Relaxed surfaces of SrScZn3 (R-3m)

Miller indices refer to the conventional cell with roughly a = 4.4 Å, c = 41.8 Å. A slab's termination, or an adsorbate's site, needn't be the most stable one. Unless it was free, the lattice is the bulk crystal's, which may come from another functional.

A (0001) slab (2 Sc, 2 Sr and 6 Zn atoms), relaxed in r2SCAN+rVV10:
10
Lattice="4.372 0 0 -2.186 3.7863 0 0 0 25.7053" pbc="T T F"
Sr 0 0 7.744
Zn 2.186 1.262 9.903
Zn 0 2.524 9.901
Sc 0 0 11.258
Zn 2.186 1.262 12.852
Zn 0 2.524 12.853
Sc 0 0 14.447
Zn 2.186 1.262 15.804
Zn 0 2.524 15.803
Sr 0 0 17.961

A (1 1 -2 12) slab (12 Sc, 12 Sr and 36 Zn atoms), relaxed in r2SCAN+rVV10:
60
Lattice="7.5726 0 0 2.5242 16.5492 0 0 0 30.1248" pbc="T T F"
Sr 5.027 15.393 7.698
Zn 5.058 0.526 8.994
Zn 7.541 0.548 9.001
Sr 8.823 13.973 9.44
Sc 2.52 1.452 9.749
Zn 5.029 2.71 10.447
Zn 7.6 2.729 10.459
Zn 3.783 15.64 10.721
Zn 6.292 15.634 10.716
Sc 2.539 3.931 11.301
Sr 5.014 12.582 11.34
Sc 6.302 0.163 11.556
Zn 5.093 4.953 11.785
Zn 7.576 4.972 11.8
Zn 1.275 1.55 12.372
Zn 3.779 1.551 12.371
Zn 2.522 14.34 12.488
Zn 7.547 14.329 12.48
Sr 2.576 7.018 12.891
Sc 6.324 2.828 13.24
Sr 8.793 11.321 13.317
Sc 5.044 15.534 13.349
Zn 1.294 4.023 13.831
Zn 3.802 4.035 13.835
Zn 5.036 0.387 14.159
Zn 7.587 0.376 14.153
Zn 3.76 13.166 14.362
Zn 6.3 13.166 14.362
Sr 6.376 5.994 14.78
Sc 8.822 14.439 15.041
Sc 2.537 1.713 15.084
Sr 4.983 10.158 15.345
Zn 5.059 2.987 15.762
Zn 7.599 2.986 15.763
Zn 3.772 15.776 15.972
Zn 6.323 15.765 15.966
Zn 2.492 12.129 16.294
Zn 7.557 12.117 16.29
Sc 6.314 0.618 16.776
Sr 2.566 4.831 16.808
Sc 5.035 13.324 16.885
Sr 8.783 9.134 17.233
Zn 1.264 1.812 17.637
Zn 3.812 1.823 17.645
Zn 2.512 14.602 17.753
Zn 7.579 14.601 17.754
Zn 3.783 11.18 18.325
Zn 6.266 11.199 18.34
Sc 5.057 15.99 18.569
Sr 6.345 3.571 18.785
Sc 8.82 12.221 18.823
Zn 5.067 0.518 19.409
Zn 7.576 0.512 19.404
Zn 3.759 13.423 19.666
Zn 6.329 13.442 19.677
Sc 8.839 14.7 20.376
Sr 2.535 2.179 20.685
Zn 3.818 15.604 21.124
Zn 6.301 15.626 21.13
Sr 6.332 0.759 22.427

A (11-29) slab (12 Sc, 12 Sr and 36 Zn atoms), relaxed in r2SCAN+rVV10:
60
Lattice="7.5726 0 0 -1.2621 15.5057 0 0 0 29.6629" pbc="T T F"
Sr 2.515 3.103 7.614
Zn -0.028 4.924 8.716
Zn 5.062 4.928 8.717
Sc 2.516 5.928 9.362
Sr 6.286 1.858 9.528
Zn 0.016 7.265 9.927
Zn 5.018 7.268 9.928
Zn 1.26 3.678 10.582
Zn 3.771 3.688 10.589
Sc 2.517 8.56 10.64
Zn -0.026 9.65 11.022
Zn 5.062 9.649 11.024
Sc 6.306 4.856 11.293
Sr 2.511 0.716 11.568
Sr 2.502 11.799 11.855
Zn 1.267 6.318 11.964
Zn 3.775 6.316 11.963
Zn 0.006 2.615 12.5
Zn 5.029 2.621 12.503
Sc 6.312 7.686 12.678
Zn 3.774 8.937 13.145
Sc 2.517 3.884 13.213
Zn 1.268 8.946 13.151
Sr 5.026 15.195 13.61
Zn 0.01 5.338 13.86
Zn 5.035 5.357 13.869
Sr 6.293 10.98 13.952
Zn 1.25 1.655 14.492
Zn 3.793 1.674 14.5
Sc 2.522 6.775 14.638
Sc 6.312 2.971 15.025
Zn 0.012 8.092 15.171
Zn 5.042 8.072 15.163
Sr 1.28 14.272 15.711
Zn 1.252 4.408 15.803
Zn 3.8 4.39 15.794
Sr 2.546 10.057 16.053
Zn -0.006 0.801 16.512
Zn 5.061 0.81 16.517
Sc 6.317 5.862 16.45
Sc 2.523 2.061 16.985
Zn 1.256 7.131 17.163
Zn 3.805 7.126 17.16
Zn -0.005 3.428 17.699
Zn 5.06 3.43 17.7
Sr 5.071 13.454 17.808
Sr 6.324 9.03 18.095
Sc 2.528 4.891 18.37
Zn 1.288 0.097 18.641
Zn 3.773 0.098 18.639
Sc 6.318 1.186 19.023
Zn 0.002 6.069 19.081
Zn 5.063 6.059 19.074
Zn 1.246 2.481 19.736
Zn 3.817 2.479 19.735
Sr 2.548 7.889 20.135
Sc 6.319 3.819 20.301
Zn 1.29 4.822 20.947
Zn 3.773 4.818 20.946
Sr 6.32 6.643 22.049

A (11-23) slab (10 Sc, 10 Sr and 30 Zn atoms), relaxed in r2SCAN+rVV10:
50
Lattice="7.5726 0 0 -1.2621 14.2196 0 0 0 25.6244" pbc="T T F"
Sr 2.576 8.437 7.581
Zn 0.001 10.617 8.027
Zn 5.09 10.665 8.02
Sc 2.533 11.771 8.352
Zn 0.016 13.222 8.5
Zn 5.032 13.268 8.506
Sc 3.774 0.481 8.854
Zn 1.212 1.605 8.869
Zn 6.3 1.668 8.895
Sr 3.692 3.98 9.091
Sr 6.322 7.858 9.69
Zn 1.279 9.984 10.167
Zn 3.81 10.007 10.171
Sc 6.327 11.313 10.51
Zn 1.262 12.895 10.7
Zn 3.786 12.884 10.699
Sc -0.019 0.229 11.025
Zn 2.498 1.608 11.119
Zn 5.017 1.605 11.12
Sr -0.06 3.769 11.308
Sr 2.579 7.392 11.949
Zn 0.031 9.517 12.316
Zn 5.06 9.536 12.322
Sc 2.532 10.945 12.558
Zn 0.016 12.543 12.813
Zn 5.032 12.536 12.812
Sc 2.516 14.134 13.067
Zn 1.25 1.323 13.303
Zn 6.279 1.342 13.308
Sr 3.731 3.467 13.676
Sr 6.37 7.09 14.316
Zn 1.294 9.254 14.504
Zn 3.812 9.251 14.506
Sc 6.33 10.63 14.599
Zn 1.262 12.194 14.926
Zn 3.786 12.183 14.925
Sc 6.294 13.766 15.114
Zn 2.501 0.852 15.453
Zn 5.032 0.875 15.457
Sr -0.011 3.001 15.935
Sr 2.619 6.879 16.534
Zn 0.011 9.191 16.729
Zn 5.099 9.254 16.755
Sc 2.536 10.378 16.771
Zn 0.016 11.81 17.119
Zn 5.033 11.856 17.125
Sc 2.515 13.308 17.272
Zn 1.221 0.194 17.605
Zn 6.309 0.242 17.597
Sr 3.735 2.422 18.044

A (11-20) slab (10 Sc, 10 Sr and 30 Zn atoms), relaxed in r2SCAN+rVV10:
50
Lattice="7.5726 0 0 2.5242 14.0506 0 0 0 24.1441" pbc="T T F"
Sr 7.517 4.959 7.547
Sr 2.579 9.092 7.547
Zn 2.51 0.022 7.709
Zn 5.003 2.62 7.653
Zn 2.521 2.665 7.663
Zn 5.094 11.43 7.653
Zn 7.576 11.386 7.663
Zn 7.587 14.029 7.709
Sc 7.56 1.489 7.804
Sc 2.536 12.561 7.804
Sr 3.728 5.141 9.691
Sr 6.369 8.91 9.691
Zn 1.261 0.004 9.93
Zn 1.236 2.945 9.877
Zn 6.283 2.954 9.873
Zn 3.813 11.096 9.873
Zn 8.861 11.106 9.877
Zn 8.836 14.047 9.93
Sc 3.769 1.592 10.005
Sc 6.328 12.458 10.005
Zn 5.067 0.011 12.072
Sc 7.558 1.62 12.072
Zn 2.49 3.084 12.072
Zn 5.03 3.064 12.072
Sr 7.51 5.217 12.072
Sr 2.587 8.834 12.072
Zn 5.067 10.987 12.072
Zn 7.607 10.967 12.072
Sc 2.538 12.431 12.072
Zn 5.03 14.04 12.072
Sc 3.769 1.592 14.139
Sc 6.328 12.458 14.139
Zn 1.261 0.004 14.214
Zn 8.836 14.047 14.214
Zn 1.236 2.945 14.267
Zn 6.283 2.954 14.271
Zn 3.813 11.096 14.271
Zn 8.861 11.106 14.267
Sr 3.728 5.141 14.453
Sr 6.369 8.91 14.453
Sc 7.56 1.489 16.34
Sc 2.536 12.561 16.34
Zn 2.51 0.022 16.435
Zn 7.587 14.029 16.435
Zn 5.003 2.62 16.491
Zn 2.521 2.665 16.481
Zn 5.094 11.43 16.491
Zn 7.576 11.386 16.481
Sr 7.517 4.959 16.597
Sr 2.579 9.092 16.597

A (11-26) slab (10 Sc, 10 Sr and 30 Zn atoms), relaxed in r2SCAN+rVV10:
50
Lattice="7.5726 0 0 2.5242 14.7151 0 0 0 26.811" pbc="T T F"
Sr 2.47 6.28 7.616
Zn 5.054 8.305 8.388
Zn 7.538 8.337 8.389
Sc 2.519 9.403 8.896
Zn 5.029 10.833 9.24
Zn 7.586 10.842 9.245
Sr 6.296 5.362 9.69
Sc 2.522 12.229 9.788
Zn 5.068 13.365 9.991
Zn 7.553 13.371 9.997
Zn 3.776 7.351 10.411
Zn 8.818 7.37 10.42
Sr 7.551 0.936 10.537
Sc 6.296 8.647 10.944
Zn 3.785 10.189 11.372
Zn 8.833 10.195 11.374
Sr 2.493 4.553 11.85
Sc 6.318 11.667 11.912
Zn 3.784 13.002 12.196
Zn 8.84 13.014 12.201
Zn 5.029 6.607 12.486
Zn 7.577 6.634 12.494
Sr 3.768 0.41 12.729
Sc 2.526 7.987 12.919
Zn 5.033 9.54 13.413
Zn 7.588 9.498 13.398
Sc 2.523 11.051 13.892
Sr 6.329 3.913 14.082
Zn 5.044 12.404 14.317
Zn 7.592 12.431 14.325
Zn 1.265 6.036 14.615
Zn 3.781 6.025 14.61
Sc 6.303 7.371 14.899
Sr 2.556 14.485 14.961
Zn 3.788 8.844 15.437
Zn 8.836 8.85 15.439
Sc 6.325 10.391 15.867
Sr 2.546 3.387 16.274
Zn 3.803 11.669 16.391
Zn 8.845 11.688 16.4
Zn 5.068 5.667 16.814
Zn 7.553 5.673 16.82
Sc 2.527 6.81 17.023
Sr 6.325 13.676 17.121
Zn 5.035 8.196 17.566
Zn 7.592 8.206 17.571
Sc 2.529 9.636 17.915
Zn 5.083 10.701 18.422
Zn 7.567 10.733 18.423
Sr 2.578 12.758 19.195

A (10-14) slab (6 Sc, 6 Sr and 18 Zn atoms), relaxed in r2SCAN+rVV10:
30
Lattice="4.372 0 0 0 14.93 0 0 0 25.6973" pbc="T T F"
Zn 0 13.578 7.911
Sc 2.186 9.817 8.162
Zn 0 11.312 8.888
Zn 2.186 14.421 8.891
Sr 0 2.091 9.121
Sr 2.186 6.281 9.284
Zn 0 8.734 9.537
Zn 2.186 11.956 9.984
Sc 0 13.858 10.633
Zn 2.186 9.152 10.863
Zn 2.186 0.679 11.197
Sc 0 10.842 11.69
Zn 2.186 12.795 12.288
Zn 0 1.117 12.405
Sr 2.186 3.585 12.795
Sr 0 7.504 12.902
Zn 2.186 9.972 13.292
Zn 0 13.224 13.409
Sc 2.186 0.247 14.007
Zn 0 10.41 14.501
Zn 0 1.937 14.834
Sc 2.186 12.161 15.064
Zn 0 14.063 15.714
Zn 2.186 2.355 16.16
Sr 0 4.808 16.413
Sr 2.186 8.998 16.577
Zn 0 11.598 16.806
Zn 2.186 14.707 16.81
Sc 0 1.272 17.535
Zn 2.186 12.441 17.786

A (1 2 -3 17) slab (18 Sc, 18 Sr and 54 Zn atoms), relaxed in r2SCAN+rVV10 with the first 46 atoms held:
90
Lattice="11.5673 0 0 4.1312 16.2229 0 0 0 29.2276" pbc="T T F"
Zn 1.652 3.111 11.93
Sc 6.61 1.244 11.954
Zn 4.131 15.837 12.115
Zn 5.784 6.363 12.155
Zn 4.131 2.866 12.34
Sc 10.741 4.733 12.316
Zn 8.262 6.122 12.567
Sr 14.046 12.96 12.658
Sr 3.305 8.524 12.851
Zn 9.089 15.362 12.943
Sc 2.479 0.528 13.193
Zn 9.089 2.396 13.17
Zn 1.652 5.647 13.394
Zn 11.567 15.122 13.355
Zn 11.567 2.151 13.579
Sc 6.61 4.018 13.555
Zn 4.131 5.407 13.806
Sr 9.915 12.245 13.897
Sr 10.741 7.809 14.091
Zn 4.957 14.647 14.182
Zn 4.957 1.68 14.409
Sc 14.046 16.036 14.433
Zn 9.089 4.932 14.634
Zn 7.436 14.407 14.594
Zn 7.436 1.436 14.819
Sc 2.479 3.303 14.795
Zn 11.567 4.692 15.046
Sr 5.784 11.53 15.137
Sr 6.61 7.094 15.33
Zn 12.394 13.932 15.421
Zn 0.826 0.965 15.648
Sc 9.915 15.321 15.672
Zn 14.872 13.691 15.834
Zn 4.957 4.217 15.873
Sc 9.915 2.587 16.034
Zn 3.305 0.72 16.058
Zn 7.436 3.976 16.285
Sr 13.22 10.814 16.376
Sr 2.479 6.378 16.57
Zn 8.262 13.216 16.661
Zn 8.262 0.249 16.888
Sc 5.784 14.605 16.912
Zn 12.394 3.501 17.112
Zn 10.741 12.976 17.073
Zn 10.741 0.005 17.297
Sc 5.784 1.872 17.274
Sr 7.453 16.185 7.65
Zn 9.993 2.459 8.249
Sc 7.291 3.274 8.443
Zn 0.902 2.106 8.567
Sr 14.903 15.391 8.851
Zn 5.769 1.2 9.172
Zn 9.767 4.673 9.404
Zn 8.263 1.031 9.621
Sc 3.461 2.706 9.569
Zn 12.449 4.35 9.839
Sc 7.308 6.026 9.949
Sr 10.721 14.428 10.175
Zn 1.677 0.595 10.456
Zn 5.761 3.866 10.686
Zn 9.889 6.895 10.741
Zn 4.13 0.247 10.843
Sc 10.705 1.946 10.834
Zn 8.25 3.577 11.146
Sc 3.387 5.4 11.116
Zn 12.391 6.647 11.153
Sr 6.576 13.689 11.406
Sr 7.502 9.181 11.633
Zn 13.221 15.979 11.646
Zn 3.308 3.297 17.575
Sr 9.923 5.625 17.847
Sr 9.119 10.305 17.789
Zn 4.063 12.674 18.088
Sc 13.131 13.935 18.117
Zn 8.283 15.712 18.094
Zn 6.54 12.371 18.294
Sc 1.677 1.126 18.425
Zn 8.267 2.756 18.387
Zn 10.744 15.451 18.528
Zn 10.739 2.478 18.789
Sr 5.805 4.795 19.109
Zn 3.913 14.928 19.412
Zn 6.417 14.724 19.543
Zn 4.173 1.894 19.593
Sc 9.011 0.311 19.654
Zn 6.576 1.607 20.008
Sr 1.653 3.932 20.364
Zn 11.49 0.944 20.727
Zn 2.451 0.673 20.937
Sr 9.046 3.074 21.554

A (2 1 -3 19) slab (18 Sc, 18 Sr and 54 Zn atoms), relaxed in r2SCAN+rVV10 with the first 48 atoms held:
90
Lattice="11.5673 0 0 0.8262 16.7202 0 0 0 29.4043" pbc="T T F"
Sc 3.305 2.897 12.03
Zn 9.915 1.037 12.095
Zn 8.262 4.531 12.112
Sr 4.957 11.615 12.084
Zn 0.826 1.29 12.499
Sr 6.61 7.433 12.51
Zn 3.305 14.517 12.482
Sc 8.262 16.15 12.564
Zn 1.652 5.05 12.912
Zn 5.784 14.773 12.884
Sc 10.741 3.673 13.233
Zn 5.784 1.813 13.297
Zn 4.131 5.307 13.314
Sr 0.826 12.39 13.286
Zn 8.262 2.066 13.702
Sr 2.479 8.209 13.713
Zn 10.741 15.292 13.685
Sc 3.305 0.206 13.766
Zn 9.089 5.826 14.115
Zn 1.652 15.549 14.087
Sc 6.61 4.449 14.435
Zn 1.652 2.589 14.5
Zn 11.567 6.082 14.517
Sr 8.262 13.166 14.489
Zn 4.131 2.841 14.905
Sr 9.915 8.984 14.916
Zn 6.61 16.068 14.887
Sc 10.741 0.981 14.969
Zn 4.957 6.601 15.317
Zn 9.089 16.325 15.289
Sc 2.479 5.225 15.638
Zn 9.089 3.365 15.702
Zn 7.436 6.858 15.719
Sr 4.131 13.942 15.691
Zn 1.652 0.124 16.09
Zn 11.567 3.617 16.107
Sr 5.784 9.76 16.118
Sc 6.61 1.757 16.172
Zn 4.131 0.38 16.492
Zn 0.826 7.377 16.52
Sc 9.915 6 16.84
Zn 4.957 4.14 16.905
Zn 3.305 7.634 16.922
Sr 11.567 14.718 16.894
Zn 9.089 0.899 17.293
Zn 7.436 4.393 17.31
Sr 1.652 10.536 17.321
Sc 2.479 2.533 17.374
Sr 11.622 3.892 7.696
Zn 6.647 1.506 8.436
Zn 9.174 1.809 8.624
Sr 7.432 4.799 8.846
Zn 2.521 2.501 9.314
Sc 0.084 1.224 9.728
Zn 4.924 2.797 9.717
Zn 7.627 16.121 9.938
Zn 10.132 16.359 10.041
Sr 3.322 5.74 10.068
Zn 9.92 3.433 10.484
Zn 2.476 0.191 10.911
Sc 7.417 2.088 10.92
Zn 0.829 3.733 10.869
Zn 4.938 0.473 11.33
Sr 10.757 6.586 11.26
Zn 7.482 13.828 11.318
Sc 0.905 15.429 11.395
Zn 9.967 14.175 11.47
Zn 5.785 4.284 11.673
Zn 11.563 1.083 17.74
Zn 8.271 7.966 17.906
Sc 5.705 6.726 18.003
Zn 0.836 4.906 18.068
Sr 7.446 15.519 18.118
Zn 10.773 8.253 18.29
Zn 4.95 1.578 18.543
Sc 9.944 3.295 18.456
Zn 3.325 5.221 18.51
Zn 7.407 1.953 18.905
Sc 1.778 7.422 19.137
Zn 8.203 5.739 19.336
Sr 3.281 16.302 19.295
Zn 0.819 2.45 19.708
Sc 5.622 4.108 19.684
Zn 10.888 6.103 19.747
Zn 3.312 2.63 20.156
Sr 9.883 0.613 20.568
Zn 8.181 3.562 20.712
Sc 1.797 4.742 20.78
Zn 10.658 3.95 21.008
Sr 5.759 1.458 21.734

A (01-12) slab (6 Sc, 6 Sr and 18 Zn atoms), relaxed in r2SCAN+rVV10:
30
Lattice="4.372 0 0 0 14.2755 0 0 0 26.0135" pbc="T T F"
Sc 0 1.212 7.789
Sr 0 4.874 8.276
Zn 2.186 11.764 8.29
Zn 2.186 14.171 8.801
Zn 2.186 2.544 8.926
Zn 0 11.116 9.419
Zn 0 13.738 9.993
Sr 2.186 8.581 10.068
Zn 0 2.373 10.313
Sc 2.186 11.993 11.021
Sc 2.186 0.901 11.458
Sr 2.186 4.449 11.937
Zn 0 10.363 11.898
Zn 0 13.357 12.413
Zn 0 2.117 12.857
Zn 2.186 10.15 13.156
Zn 2.186 13.186 13.6
Zn 2.186 1.904 14.115
Sr 0 7.818 14.077
Sc 0 11.366 14.556
Sc 0 0.274 14.992
Zn 2.186 9.894 15.701
Sr 0 3.686 15.945
Zn 2.186 12.805 16.02
Zn 2.186 1.151 16.595
Zn 0 9.724 17.088
Zn 0 12.371 17.213
Zn 0 0.503 17.724
Sr 2.186 7.393 17.737
Sc 2.186 11.055 18.225
